Relaxed structures from a DFT study of these cases:
- bulk tetragonal (P4mm) PbTiO3; stress-free
- bulk fcc Ir; stress-free
- a shorted capacitor of tetragonal (P4mm) PbTiO3 (001) between Ir(001) electrodes; 17 cation planes thick, ending in TiO2, fcc Ir strained to fit the film, abrupt single-domain model

They can include metastable forms, forms that only their symmetry keeps from distorting, and reference structures, such as a clean host or a free molecule. Many lattices were held, and may come from another functional. Learned potentials proposed many of the starting structures, and made any amorphous part.

A periodic stack of film and electrode (10 Ir, 26 O, 8 Pb and 9 Ti atoms), relaxed in r2SCAN+rVV10 with its third lattice vector free:
53
Lattice="3.8785 0 0 0 3.8785 0 0 0 44.4879" pbc="T T T"
Pb 0 0 0.001
O 1.939 0 1.656
O 0 1.939 1.656
Ti 1.939 1.939 1.94
O 1.939 1.939 3.737
Pb 0 0 4.11
O 1.939 0 5.767
O 0 1.939 5.767
Ti 1.939 1.939 6.052
O 1.939 1.939 7.848
Pb 0 0 8.217
O 1.939 0 9.873
O 0 1.939 9.873
Ti 1.939 1.939 10.157
O 1.939 1.939 11.954
Pb 0 0 12.326
O 1.939 0 13.983
O 0 1.939 13.983
Ti 1.939 1.939 14.267
O 1.939 1.939 16.064
Pb 0 0 16.432
O 1.939 0 18.087
O 0 1.939 18.087
Ti 1.939 1.939 18.369
O 1.939 1.939 20.169
Pb 0 0 20.535
O 1.939 0 22.193
O 0 1.939 22.193
Ti 1.939 1.939 22.467
O 1.939 1.939 24.277
Pb 0 0 24.61
O 1.939 0 26.283
O 0 1.939 26.283
Ti 1.939 1.939 26.528
O 1.939 1.939 28.363
Pb 0 0 28.612
O 1.939 0 30.293
O 0 1.939 30.293
Ti 1.939 1.939 30.53
Ir 1.939 0 32.432
Ir 0 1.939 32.432
Ir 0 0 34.315
Ir 1.939 1.939 34.367
Ir 1.939 0 36.243
Ir 0 1.939 36.243
Ir 0 0 38.209
Ir 1.939 1.939 38.157
Ir 1.939 0 40.045
Ir 0 1.939 40.045
O 1.939 0 42.082
O 0 1.939 42.082
Ti 1.939 1.939 42.314
O 1.939 1.939 44.122
